Relaxed point defects in NaNdTi2O6 (Pmc21)

Each is one defect in a periodic cell, named by the atoms that it adds and removes. Nearby atoms may have rearranged, and its site needn't be the most stable one. Unless it was free, the lattice is the bulk crystal's, which may come from another functional.

Nd in place of one Na atom (Na7Nd9O48Ti16, charge +2), relaxed in r2SCAN:
80
Lattice="0 10.8239 0 0 0 -10.9036 -7.7443 5.412 -5.4518" pbc="T T T"
O -7.743 9.749 -15.912
O -7.739 15.284 -15.875
O -5.505 5.596 -14.59
O -5.461 10.966 -14.553
O -6.079 8.273 -14.246
O -5.967 13.735 -14.207
Nd -3.888 4.09 -13.273
O -7.742 6.377 -13.193
Nd -3.871 9.509 -13.246
Ti -5.883 6.791 -13.062
Ti -5.924 12.211 -13.104
O -3.891 7.144 -12.995
O -3.86 12.538 -12.999
O -5.442 5.267 -11.826
O -2.307 5.271 -11.833
O -5.453 10.683 -11.824
O -2.28 10.672 -11.827
O -5.989 7.92 -11.473
O -1.753 7.899 -11.481
O -5.974 13.333 -11.483
O -1.776 2.483 -11.449
Nd -3.879 6.742 -10.524
Nd -3.88 12.157 -10.53
Ti -1.883 4.109 -10.392
Ti -1.867 9.412 -10.407
Ti -5.918 9.471 -10.388
O -7.743 9.847 -10.4
Ti -5.916 14.858 -10.389
O -7.743 15.247 -10.413
Na -0.004 6.746 -10.31
O -3.861 9.113 -10.276
Nd -0.007 1.431 -10.231
O -3.861 3.707 -10.245
O -5.477 5.574 -9.104
O -2.277 5.551 -9.101
O -5.441 10.974 -9.099
O -2.229 11.006 -9.139
O -1.663 2.86 -8.797
O -1.771 8.324 -8.757
O -5.967 13.742 -8.753
O -5.976 8.332 -8.749
Nd -3.877 4.097 -7.799
Nd -3.855 9.505 -7.824
O 0 6.421 -7.684
Ti -5.887 6.793 -7.692
Ti -1.835 6.806 -7.651
Ti -5.918 12.203 -7.684
Ti -1.868 1.383 -7.61
Na -0.001 9.443 -7.57
Na -0.009 4.077 -7.544
O -7.741 6.446 -7.517
O -3.87 7.13 -7.548
O -3.846 12.554 -7.545
O -5.452 5.258 -6.376
O -2.289 5.269 -6.373
O -5.437 10.679 -6.384
O -2.3 10.679 -6.374
O -1.747 2.509 -6.025
O -5.964 7.885 -5.991
O -1.764 7.923 -6.033
O -5.983 13.307 -6.026
Nd -3.862 6.745 -5.078
Nd -3.866 12.152 -5.073
Ti -5.877 14.823 -4.955
Ti -1.831 4.06 -4.938
Na -0.004 6.786 -4.863
Ti -1.83 9.448 -4.936
Ti -5.863 9.519 -4.94
Na -0.003 1.375 -4.843
O -3.876 3.697 -4.82
O -3.882 9.119 -4.793
O -2.26 10.984 -3.653
O -2.298 5.559 -3.646
O -1.762 2.917 -3.301
O -1.776 8.329 -3.305
Ti -1.868 1.386 -2.242
Na -0.005 4.071 -2.158
O 0 6.414 -2.247
Ti -1.836 6.794 -2.231
Na -0.008 9.48 -2.138

Nd in place of one Ti atom (Na8Nd9O48Ti15, charge -1), loosely relaxed in r2SCAN:
80
Lattice="0 10.8239 0 0 0 -10.9036 -7.7443 5.412 -5.4518" pbc="T T T"
O -7.735 15.248 -15.899
Na -7.713 12.169 -15.809
O -5.446 11.115 -14.629
O -5.93 13.799 -14.175
O -6.046 8.737 -14.135
Nd -3.797 4.07 -13.323
Nd -3.856 9.564 -13.307
O -7.74 11.912 -13.208
Ti -5.886 12.215 -13.168
Nd -6.139 6.776 -13.099
O -3.768 7.244 -12.967
O -3.856 12.523 -13.011
O -5.477 10.651 -11.868
O -5.248 5.112 -11.752
O -2.315 5.259 -11.829
O -2.266 10.68 -11.85
O -1.807 2.517 -11.521
O -1.712 7.913 -11.451
O -5.998 13.292 -11.444
O -6.057 7.831 -11.108
Nd -3.926 12.133 -10.567
Na -0.141 1.301 -10.498
O -0.023 4.429 -10.523
Nd -3.852 6.738 -10.531
O -7.731 15.284 -10.465
Ti -1.846 4.031 -10.398
Ti -1.846 9.447 -10.395
Ti -5.918 9.475 -10.36
O -7.741 9.892 -10.415
Ti -5.89 14.833 -10.376
O -3.89 9.092 -10.31
O -3.841 3.625 -10.155
O -2.47 10.961 -9.184
O -5.453 5.603 -9.089
O -2.267 5.556 -9.105
O -5.465 11.009 -9.108
O -1.662 2.883 -8.775
O -1.803 8.343 -8.763
O -5.998 13.77 -8.718
O -5.995 8.416 -8.581
O -0.345 0.482 -7.89
Nd -3.879 4.073 -7.797
Nd -3.905 9.519 -7.84
Ti -1.891 1.322 -7.726
Ti -5.896 6.805 -7.652
Ti -1.848 6.8 -7.696
O -7.743 11.836 -7.652
Na -0.131 4.23 -7.575
O -7.742 6.407 -7.649
Ti -5.932 12.203 -7.643
O -3.874 12.559 -7.55
O -3.856 7.138 -7.546
Na -0.026 9.156 -7.456
Na -7.733 14.866 -7.535
O -5.433 5.236 -6.419
O -2.236 5.261 -6.422
O -5.44 10.681 -6.408
O -2.395 10.661 -6.353
O -1.624 2.479 -6.083
O -1.72 7.92 -6.045
O -5.955 13.305 -6.01
O -5.967 7.824 -5.902
Nd -3.804 6.725 -5.137
Nd -3.873 12.132 -5.127
Ti -1.807 3.992 -4.995
Ti -1.823 9.465 -4.967
Ti -5.9 14.882 -4.952
O -3.772 3.634 -4.928
Ti -5.93 9.44 -4.939
Na -0.01 6.79 -4.786
O -3.863 9.083 -4.793
Na -0.086 1.356 -4.631
O -5.239 5.454 -3.803
O -2.257 5.575 -3.662
O -2.251 10.995 -3.674
O -1.721 2.899 -3.331
O -1.704 8.35 -3.318
Ti -1.837 1.373 -2.216
Ti -1.864 6.825 -2.231
Na -0.047 4.11 -2.107

Ti in place of one O atom (Na8Nd8O47Ti17, charge +2), loosely relaxed in r2SCAN:
80
Lattice="0 10.8239 0 0 0 -10.9036 -7.7443 5.412 -5.4518" pbc="T T T"
Na -7.742 6.727 -15.976
O -7.741 9.827 -15.955
O -5.484 5.566 -14.63
O -5.414 10.974 -14.596
O -5.895 13.717 -14.263
O -5.999 8.389 -14.203
Nd -3.889 4.062 -13.269
Ti -5.812 6.803 -13.271
Nd -3.848 9.506 -13.302
O -7.743 11.848 -13.266
Ti -5.91 12.165 -13.165
Na -7.743 14.607 -13.209
O -3.904 12.5 -12.961
O -3.938 7.126 -12.896
O -5.768 5.247 -11.912
O -2.294 5.255 -11.874
O -5.528 10.613 -11.874
O -2.319 10.657 -11.841
O -1.816 2.477 -11.457
Ti -7.741 6.269 -11.524
O -1.771 7.903 -11.534
O -6.042 13.305 -11.519
O -6.345 7.736 -11.36
Nd -3.917 12.173 -10.566
Nd -3.91 6.708 -10.524
O -3.913 3.742 -10.363
Ti -1.831 4.048 -10.422
Na -0.009 6.752 -10.361
O -3.936 9.056 -10.367
Ti -1.826 9.413 -10.441
Ti -5.882 9.482 -10.387
O 0 9.773 -10.428
Ti -5.912 14.833 -10.422
O -2.282 10.971 -9.173
O -5.448 5.559 -9.092
O -2.312 5.552 -9.148
O -5.402 10.952 -9.121
O -1.741 2.958 -8.768
O -1.844 8.299 -8.823
O -5.932 13.689 -8.795
O -5.88 8.343 -8.677
Nd -3.889 4.103 -7.856
Ti -1.94 1.387 -7.815
Nd -3.853 9.471 -7.818
Ti -1.837 6.758 -7.706
O -7.743 11.823 -7.717
Ti -5.909 12.176 -7.667
Ti -5.87 6.757 -7.625
Na -0.008 4.056 -7.537
O -3.837 7.085 -7.518
O -3.812 12.556 -7.447
O -1.978 10.659 -6.458
O -5.432 5.245 -6.397
O -2.214 5.201 -6.425
O -5.435 10.675 -6.411
O -1.702 7.896 -6.08
O -5.985 13.301 -6.066
O -5.918 7.886 -5.991
O -1.404 2.324 -5.933
Nd -3.827 6.755 -5.119
Nd -3.818 12.128 -5.071
Ti -1.838 9.424 -4.965
Ti -5.906 9.459 -4.969
Ti -5.902 14.817 -4.995
O -3.824 3.658 -4.924
Ti -1.855 4.075 -4.932
O -3.83 9.145 -4.908
O -0.003 4.412 -4.793
Na -0.006 6.759 -4.825
O -0.001 9.966 -4.83
Na -0.002 2.195 -4.043
O -2.343 5.538 -3.674
O -2.293 10.958 -3.639
O -1.809 8.264 -3.356
O -1.881 2.917 -3.247
Na -0.002 9.493 -2.268
Ti -1.889 1.347 -2.167
Ti -1.823 6.762 -2.214
O -0.002 1.052 -2.148
Na -0.004 4.123 -2.024

Ti in place of one O atom (Na8Nd8O47Ti17, charge +4), loosely relaxed in r2SCAN:
80
Lattice="0 10.8239 0 0 0 -10.9036 -7.7443 5.412 -5.4518" pbc="T T T"
Na -7.74 6.733 -15.994
O -7.742 9.84 -15.939
O -5.472 5.571 -14.601
O -5.403 10.948 -14.589
O -5.885 13.697 -14.283
O -5.961 8.363 -14.227
Nd -3.895 4.034 -13.256
Ti -5.761 6.825 -13.258
Nd -3.834 9.533 -13.269
Ti -5.919 12.159 -13.177
Na -7.743 14.627 -13.223
O -3.907 12.482 -12.966
O -3.955 7.107 -12.888
O -5.934 5.249 -11.934
O -2.303 5.287 -11.868
O -5.543 10.609 -11.868
O -2.296 10.685 -11.826
O -1.764 7.918 -11.555
O -1.823 2.518 -11.47
O -6.054 13.29 -11.522
O -6.391 7.673 -11.411
Nd -3.911 12.18 -10.587
Nd -3.915 6.735 -10.466
O -3.958 3.794 -10.437
Ti -1.824 4.068 -10.441
O -3.932 9.078 -10.404
Ti -1.829 9.417 -10.444
Ti -5.873 9.522 -10.363
O 0 9.773 -10.401
Ti -5.916 14.771 -10.405
Na -0.012 6.788 -10.332
Na -7.743 12.136 -10.31
O -7.743 15.368 -10.247
O -2.327 5.531 -9.141
O -5.464 5.553 -9.082
O -5.401 10.954 -9.124
O -2.293 10.975 -9.146
O -1.785 2.944 -8.78
O -1.857 8.286 -8.833
O -5.899 13.671 -8.807
O -5.841 8.326 -8.721
Ti -1.987 1.407 -7.811
Nd -3.908 4.125 -7.821
O 0.001 6.423 -7.828
Nd -3.853 9.442 -7.805
Ti -1.835 6.753 -7.723
O -7.742 11.802 -7.73
Na -7.742 14.924 -7.698
Ti -5.87 6.753 -7.631
Ti -5.932 12.165 -7.642
Na -0.003 4.04 -7.522
O -3.83 7.068 -7.516
Na -7.744 9.5 -7.46
O -3.79 12.53 -7.427
O -1.816 10.662 -6.475
O -2.202 5.195 -6.417
O -5.451 5.273 -6.377
O -5.431 10.699 -6.413
O -1.684 7.875 -6.071
O -5.993 13.327 -6.1
Ti -0.008 0.776 -5.995
O -1.363 2.263 -5.96
O -5.909 7.933 -6.014
Nd -3.835 6.761 -5.136
O -3.822 3.675 -4.952
O -3.782 9.198 -4.977
Ti -1.833 9.356 -4.95
Ti -5.919 9.484 -4.984
Nd -3.819 12.153 -5.012
Ti -5.907 14.824 -4.992
Ti -1.862 4.109 -4.914
O -0.001 4.393 -4.793
Na -0.001 2.255 -4.021
O -2.343 5.536 -3.67
O -2.272 10.959 -3.63
O -1.837 8.26 -3.352
O -1.91 2.911 -3.277
Ti -1.887 1.344 -2.18
Ti -1.806 6.752 -2.194
O 0.001 1.093 -2.149

Ti in place of one O atom (Na8Nd8O47Ti17, charge +3, atomic moments summing to 0.9 μB), loosely relaxed in r2SCAN:
80
Lattice="0 10.8239 0 0 0 -10.9036 -7.7443 5.412 -5.4518" pbc="T T T"
Na -7.741 6.728 -15.981
O -7.742 9.834 -15.945
O -5.477 5.567 -14.617
O -5.41 10.959 -14.588
O -5.889 13.705 -14.272
O -5.977 8.375 -14.218
Nd -3.891 4.055 -13.257
Ti -5.794 6.816 -13.263
Nd -3.838 9.517 -13.288
O -7.743 11.842 -13.272
Na -7.741 14.636 -13.251
Ti -5.915 12.165 -13.167
O -3.904 12.496 -12.96
O -3.947 7.112 -12.89
O -5.839 5.233 -11.92
O -2.294 5.273 -11.87
O -5.53 10.61 -11.869
O -2.307 10.671 -11.831
O -1.815 2.498 -11.463
O -1.765 7.91 -11.543
O -6.051 13.295 -11.516
O -6.34 7.722 -11.391
Nd -3.913 12.18 -10.573
Nd -3.909 6.721 -10.495
O -3.935 3.766 -10.401
Ti -1.829 4.059 -10.433
O -3.93 9.068 -10.38
Ti -1.829 9.417 -10.444
Ti -5.875 9.499 -10.376
O -0.001 9.773 -10.405
Ti -5.915 14.805 -10.419
Na -0.011 6.775 -10.338
O -2.288 10.971 -9.161
O -2.318 5.541 -9.139
O -5.454 5.553 -9.087
O -5.402 10.951 -9.123
O -1.771 2.953 -8.778
O -1.851 8.292 -8.824
O -5.905 13.673 -8.801
O -5.859 8.334 -8.7
Ti -1.96 1.399 -7.813
Nd -3.899 4.11 -7.841
Nd -3.853 9.465 -7.807
Ti -1.836 6.759 -7.71
O -7.743 11.812 -7.729
Ti -5.922 12.172 -7.654
Na -7.744 14.914 -7.722
Ti -5.87 6.755 -7.63
Na -0.005 4.048 -7.531
O -3.834 7.081 -7.514
Na -7.743 9.511 -7.469
O -3.804 12.539 -7.43
O -1.915 10.648 -6.46
O -2.212 5.196 -6.419
O -5.441 5.259 -6.385
O -5.439 10.686 -6.414
O -1.689 7.882 -6.067
O -5.993 13.316 -6.085
Ti -0.002 0.834 -6.041
O -1.405 2.313 -5.955
O -5.917 7.909 -6.003
Nd -3.828 6.76 -5.125
Ti -1.836 9.394 -4.963
Ti -5.912 9.472 -4.977
Nd -3.822 12.139 -5.041
Ti -5.904 14.822 -4.994
O -3.828 3.668 -4.932
Ti -1.859 4.09 -4.924
O -3.809 9.168 -4.94
O -0.001 4.398 -4.801
Na 0 6.731 -4.845
O 0 9.956 -4.801
Na 0 2.213 -4.048
O -2.342 5.534 -3.672
O -2.283 10.956 -3.634
O -1.834 8.258 -3.351
O -1.895 2.914 -3.263
O 0 1.07 -2.15
Ti -1.889 1.346 -2.175
Ti -1.815 6.759 -2.204

Ti in place of one Na atom (Na7Nd8O48Ti17, charge +3), loosely relaxed in r2SCAN:
80
Lattice="0 10.8239 0 0 0 -10.9036 -7.7443 5.412 -5.4518" pbc="T T T"
O -5.424 10.968 -14.554
O -5.453 5.561 -14.533
O -5.932 8.353 -14.159
O -6.033 13.714 -14.23
Nd -3.882 9.447 -13.253
Nd -3.895 4.14 -13.245
Ti -5.932 6.783 -13.141
Ti -5.958 12.208 -13.099
O -3.848 7.077 -12.977
O -3.834 12.598 -12.948
O -2.225 5.218 -11.834
O -5.485 5.265 -11.823
O -5.429 10.683 -11.828
O -2.302 10.686 -11.824
O -5.923 7.918 -11.463
O -1.714 7.945 -11.503
O -6.008 13.31 -11.509
O -1.482 2.303 -11.321
Nd -3.854 6.725 -10.583
O -0.003 10.187 -10.463
Nd -3.877 12.137 -10.493
O -3.835 3.678 -10.36
Ti -1.91 9.427 -10.405
Ti -5.927 9.455 -10.418
Ti -5.915 14.833 -10.431
Ti -1.831 4.108 -10.304
O -0.006 4.462 -10.31
Na -0.009 6.794 -10.313
O -3.833 9.101 -10.258
O -5.444 5.561 -9.126
O -2.328 5.553 -9.098
O -5.457 10.954 -9.11
O -2.293 10.965 -9.08
O -1.72 8.3 -8.777
O -5.918 13.72 -8.795
O -1.832 2.935 -8.716
O -6.012 8.33 -8.716
Nd -3.874 4.033 -7.805
Ti -5.758 6.779 -7.779
Nd -3.864 9.55 -7.791
Ti -1.84 1.373 -7.688
O -0.007 6.351 -7.69
Ti -1.806 6.797 -7.651
Ti -5.924 12.179 -7.702
O -0.008 1.044 -7.626
Na -0.015 3.998 -7.578
Na -0.013 9.521 -7.625
O -3.921 7.18 -7.504
O -3.901 12.488 -7.529
O -5.451 5.269 -6.378
O -2.325 5.27 -6.377
O -5.533 10.632 -6.382
O -2.279 10.676 -6.367
O -1.755 7.901 -6.06
O -1.825 2.507 -6.018
O -6.036 13.358 -6.05
O -6.283 7.706 -5.872
Nd -3.903 12.144 -5.138
Na -0.004 1.331 -5.02
Ti -1.838 4.043 -4.969
O -0.007 4.402 -4.994
Nd -3.876 6.722 -5.046
Ti -1.838 9.423 -4.979
Ti -5.857 14.842 -4.955
Na -0.014 6.757 -4.855
O -3.937 9.079 -4.907
O -0.009 9.797 -4.926
O -3.919 3.693 -4.808
Ti -5.921 9.521 -4.848
O -2.291 5.541 -3.66
O -2.328 10.969 -3.671
O -1.747 2.912 -3.269
O -1.84 8.309 -3.344
O -0.007 6.451 -2.3
Ti -2.004 12.189 -2.329
Ti -1.845 6.774 -2.249
Na -0.007 9.335 -2.23
O -0.007 0.873 -2.063
Na -0.014 4.11 -2.138
Ti -0.012 1.161 -0.253

Ti in place of one Na atom (Na7Nd8O48Ti17, charge +2, atomic moments summing to 0.9 μB), loosely relaxed in r2SCAN:
80
Lattice="0 10.8239 0 0 0 -10.9036 -7.7443 5.412 -5.4518" pbc="T T T"
O -5.435 10.966 -14.552
O -5.449 5.559 -14.533
O -5.941 8.353 -14.158
O -6.037 13.72 -14.224
Nd -3.892 4.122 -13.25
Nd -3.882 9.47 -13.257
Ti -5.931 6.783 -13.14
Ti -5.936 12.197 -13.103
O -3.855 7.097 -12.975
O -3.846 12.583 -12.963
O -2.239 5.228 -11.84
O -5.478 5.262 -11.824
O -5.431 10.677 -11.825
O -2.284 10.691 -11.813
O -5.943 7.912 -11.458
O -1.713 7.935 -11.501
O -5.998 13.311 -11.501
O -1.525 2.372 -11.368
Nd -3.86 6.722 -10.574
O -0.006 10.109 -10.468
Nd -3.873 12.137 -10.515
O -3.837 3.68 -10.353
Ti -5.924 9.447 -10.409
Ti -1.903 9.416 -10.398
Ti -5.91 14.841 -10.422
Ti -1.825 4.08 -10.337
O -0.007 4.475 -10.325
Na -0.01 6.792 -10.283
O -3.836 9.093 -10.261
O -2.321 5.549 -9.101
O -5.436 5.555 -9.124
O -5.445 10.963 -9.11
O -2.299 10.964 -9.08
O -1.718 8.302 -8.776
O -5.918 13.725 -8.786
O -1.823 2.933 -8.718
O -6.006 8.343 -8.721
Nd -3.874 4.058 -7.801
Nd -3.864 9.53 -7.796
Ti -1.84 1.374 -7.686
O -0.006 6.366 -7.679
Ti -5.821 6.782 -7.748
Ti -5.917 12.178 -7.698
O -0.008 1.026 -7.631
Na -0.013 4.017 -7.578
Ti -1.819 6.787 -7.65
Na -0.012 9.498 -7.594
O -3.914 7.163 -7.518
O -3.896 12.508 -7.521
O -5.474 5.277 -6.366
O -2.322 5.266 -6.376
O -5.518 10.641 -6.387
O -2.286 10.675 -6.367
O -1.765 7.906 -6.057
O -1.805 2.503 -6.015
O -6.04 13.347 -6.043
O -6.244 7.777 -5.906
Nd -3.88 6.721 -5.064
Nd -3.896 12.139 -5.116
Na -0.005 1.332 -4.967
Ti -1.838 4.035 -4.958
O -0.006 4.41 -4.987
Ti -1.84 9.436 -4.968
Na -0.014 6.764 -4.86
O -3.935 9.082 -4.9
Ti -5.932 9.485 -4.884
O -0.008 9.797 -4.93
Ti -5.864 14.829 -4.947
O -3.919 3.686 -4.813
O -2.301 5.547 -3.661
O -2.333 10.961 -3.669
O -1.754 2.924 -3.278
O -1.837 8.312 -3.338
Ti -1.94 1.368 -2.297
O -0.007 6.449 -2.306
O -0.01 0.895 -2.174
Ti -1.851 6.773 -2.244
Na -0.004 9.341 -2.234
Na -0.014 4.105 -2.138
Ti -0.014 1.128 -0.233

Ti in place of one Nd atom (Na8Nd7O48Ti17, charge +1), loosely relaxed in r2SCAN:
80
Lattice="0 10.8239 0 0 0 -10.9036 -7.7443 5.412 -5.4518" pbc="T T T"
O -7.723 15.258 -15.851
O -5.374 10.953 -14.57
O -5.966 13.824 -14.194
O -6.031 8.41 -14.136
Nd -3.88 4.121 -13.297
Nd -3.873 9.478 -13.26
O -7.716 6.374 -13.176
Ti -5.879 6.831 -13.157
O -7.732 11.812 -13.225
Ti -5.899 12.179 -13.15
O -3.862 12.57 -12.993
O -3.864 7.175 -12.859
O -5.459 5.269 -11.858
O -2.284 5.266 -11.858
O -5.479 10.703 -11.848
O -2.263 10.702 -11.848
O -1.751 2.517 -11.501
O -6.015 7.923 -11.484
O -1.722 7.923 -11.489
O -5.987 13.341 -11.494
Nd -3.87 6.77 -10.519
Nd -3.875 12.142 -10.55
Ti -1.877 4.033 -10.427
O -0.027 4.454 -10.359
O -3.874 9.167 -10.363
Ti -5.913 9.441 -10.421
Ti -1.827 9.446 -10.426
Ti -5.876 14.86 -10.424
Na -0.07 1.332 -10.29
O -3.868 3.689 -10.279
Na -7.736 6.77 -10.342
Na -0.024 6.766 -10.334
Na -7.676 12.157 -10.294
O -7.715 15.283 -10.345
O -5.465 10.968 -9.104
O -2.268 10.959 -9.104
O -2.338 5.547 -9.047
O -5.389 5.554 -9.049
O -1.778 2.872 -8.774
O -5.859 8.292 -8.777
O -1.893 8.28 -8.794
O -5.963 13.704 -8.762
Nd -3.872 4.051 -7.797
Nd -3.873 9.51 -7.825
Ti -1.827 1.362 -7.695
Ti -5.934 12.18 -7.697
Na -0.038 4.054 -7.601
Ti -5.921 6.796 -7.636
Ti -1.841 6.803 -7.635
Na -0.038 9.411 -7.557
Na -7.71 14.886 -7.606
Na -7.715 9.408 -7.548
O -3.863 12.49 -7.544
O -3.857 7.182 -7.237
O -5.315 5.361 -6.301
O -2.433 5.376 -6.291
O -5.407 10.615 -6.324
O -2.335 10.622 -6.317
O -1.757 2.563 -6.066
O -6.222 7.937 -6.068
O -1.481 7.962 -6.095
O -5.986 13.371 -6.056
Ti -3.882 6.54 -5.225
Nd -3.881 12.153 -5.111
O -0.022 4.436 -4.951
Ti -1.852 4.031 -4.934
Ti -6.006 9.368 -4.944
Ti -1.743 9.359 -4.95
Ti -5.891 14.845 -4.937
O -3.872 3.663 -4.816
O -3.848 8.377 -4.812
O -5.235 5.792 -3.82
O -2.51 5.789 -3.821
O -2.369 10.953 -3.668
O -1.778 2.997 -3.297
O -1.697 8.405 -3.235
O -0.007 0.994 -2.322
Ti -1.864 1.358 -2.25
O -0.025 6.365 -2.275
Ti -1.875 6.838 -2.255
